Relaxed structures from a DFT study of CH2CN adsorbed on Al-terminated RuAl(100)

They can include metastable forms and reference structures, such as a clean host or a free molecule. Learned potentials proposed many of the starting structures, and made any amorphous part.

A slab (Al48C2H2NRu36), relaxed in rev-vdW-DF2 with the first 48 atoms held:
89
Lattice="10.7907 0 0 -4.1503 9.9606 0 0 0 25" pbc="T T F"
Al 0 0 6
Al 4.15 0.83 6
Al 8.3 1.66 6
Al 1.66 2.49 6
Al 5.81 3.32 6
Al -0.83 4.15 6
Al 3.32 4.98 6
Al 7.471 5.81 6
Al 0.83 6.64 6
Al 4.98 7.471 6
Al -1.66 8.3 6
Al 2.49 9.131 6
Ru 2.075 0.415 7.496
Ru 6.225 1.245 7.496
Ru -0.415 2.075 7.496
Ru 3.735 2.905 7.496
Ru 7.886 3.735 7.496
Ru 1.245 4.565 7.496
Ru 5.395 5.395 7.496
Ru -1.245 6.225 7.496
Ru 2.905 7.056 7.496
Ru 7.055 7.886 7.496
Ru 0.415 8.716 7.496
Ru 4.565 9.546 7.496
Al 0 0 8.993
Al 4.15 0.83 8.993
Al 8.3 1.66 8.993
Al 1.66 2.49 8.993
Al 5.81 3.32 8.993
Al -0.83 4.15 8.993
Al 3.32 4.98 8.993
Al 7.471 5.81 8.993
Al 0.83 6.64 8.993
Al 4.98 7.471 8.993
Al -1.66 8.3 8.993
Al 2.49 9.131 8.993
Ru 2.075 0.415 10.489
Ru 6.225 1.245 10.489
Ru -0.415 2.075 10.489
Ru 3.735 2.905 10.489
Ru 7.886 3.735 10.489
Ru 1.245 4.565 10.489
Ru 5.395 5.395 10.489
Ru -1.245 6.225 10.489
Ru 2.905 7.056 10.489
Ru 7.055 7.886 10.489
Ru 0.415 8.716 10.489
Ru 4.565 9.546 10.489
Al 4.148 0.844 11.972
Al 8.304 1.654 11.966
Al 1.671 2.499 11.978
Al 5.802 3.32 11.989
Al -0.813 4.157 11.976
Al 3.317 4.963 11.981
Al 7.472 5.814 11.989
Al 0.798 6.629 11.966
Al 4.99 7.477 11.973
Al -1.666 8.293 11.971
Al 2.485 9.149 11.956
Al 6.641 9.954 11.969
Ru 2.883 7.063 13.434
Ru 2.075 0.416 13.515
Ru 6.227 1.24 13.52
Ru -0.402 2.071 13.527
Ru 7.884 3.736 13.489
Ru 5.384 5.4 13.491
Ru 7.04 7.859 13.54
Ru 0.403 8.718 13.521
Ru 4.564 9.541 13.529
Ru 3.758 2.942 13.578
Ru 1.261 4.572 13.559
Ru -1.261 6.219 13.557
Al 4.15 0.84 14.783
Al 8.302 1.674 14.768
Al 1.681 2.49 14.798
Al -0.847 4.141 14.787
Al 0.844 6.651 14.783
Al 4.939 7.498 14.845
Al -1.681 8.299 14.793
Al 2.488 9.111 14.769
Al 6.645 9.938 14.786
Al 5.854 3.239 14.933
Al 3.319 5.036 14.918
Al 7.483 5.802 14.954
N 4.838 5.863 15.822
C 5.99 5.24 16.254
C 5.895 3.99 16.922
H 6.802 3.602 17.397
H 4.954 3.739 17.43

A slab (Al48C2H2NRu36), relaxed in rev-vdW-DF2 with the first 48 atoms held:
89
Lattice="10.7907 0 0 -4.1503 9.9606 0 0 0 25" pbc="T T F"
Al 0 0 6
Al 4.15 0.83 6
Al 8.3 1.66 6
Al 1.66 2.49 6
Al 5.81 3.32 6
Al -0.83 4.15 6
Al 3.32 4.98 6
Al 7.471 5.81 6
Al 0.83 6.64 6
Al 4.98 7.471 6
Al -1.66 8.3 6
Al 2.49 9.131 6
Ru 2.075 0.415 7.496
Ru 6.225 1.245 7.496
Ru -0.415 2.075 7.496
Ru 3.735 2.905 7.496
Ru 7.886 3.735 7.496
Ru 1.245 4.565 7.496
Ru 5.395 5.395 7.496
Ru -1.245 6.225 7.496
Ru 2.905 7.056 7.496
Ru 7.055 7.886 7.496
Ru 0.415 8.716 7.496
Ru 4.565 9.546 7.496
Al 0 0 8.993
Al 4.15 0.83 8.993
Al 8.3 1.66 8.993
Al 1.66 2.49 8.993
Al 5.81 3.32 8.993
Al -0.83 4.15 8.993
Al 3.32 4.98 8.993
Al 7.471 5.81 8.993
Al 0.83 6.64 8.993
Al 4.98 7.471 8.993
Al -1.66 8.3 8.993
Al 2.49 9.131 8.993
Ru 2.075 0.415 10.489
Ru 6.225 1.245 10.489
Ru -0.415 2.075 10.489
Ru 3.735 2.905 10.489
Ru 7.886 3.735 10.489
Ru 1.245 4.565 10.489
Ru 5.395 5.395 10.489
Ru -1.245 6.225 10.489
Ru 2.905 7.056 10.489
Ru 7.055 7.886 10.489
Ru 0.415 8.716 10.489
Ru 4.565 9.546 10.489
Al 0.008 0.004 11.967
Al 4.152 0.832 11.99
Al 8.289 1.659 11.974
Al 1.67 2.491 11.974
Al 5.808 3.317 11.989
Al -0.836 4.146 11.966
Al 3.324 4.97 11.974
Al 7.467 5.806 11.968
Al 0.83 6.65 11.967
Al 4.979 7.464 11.966
Al -1.657 8.305 11.969
Al 2.487 9.14 11.974
Ru 2.09 0.417 13.537
Ru -0.416 2.075 13.523
Ru 7.875 3.734 13.536
Ru 1.236 4.573 13.518
Ru 5.398 5.385 13.536
Ru -1.245 6.225 13.515
Ru 2.905 7.055 13.523
Ru 7.055 7.885 13.515
Ru 0.411 8.729 13.537
Ru 4.576 9.54 13.518
Ru 6.2 1.257 13.557
Ru 3.756 2.887 13.556
Al 0.014 0.002 14.788
Al 8.287 1.654 14.779
Al 1.671 2.5 14.776
Al -0.843 4.148 14.789
Al 3.319 4.965 14.779
Al 7.472 5.813 14.788
Al 0.827 6.654 14.788
Al 4.983 7.458 14.788
Al -1.663 8.296 14.788
Al 2.495 9.144 14.777
Al 5.831 3.35 14.947
Al 4.137 0.81 14.982
N 5.662 3.099 16.944
C 4.253 0.983 17.178
C 5.022 2.138 17.208
H 4.756 0.095 17.578
H 3.239 1.104 17.58
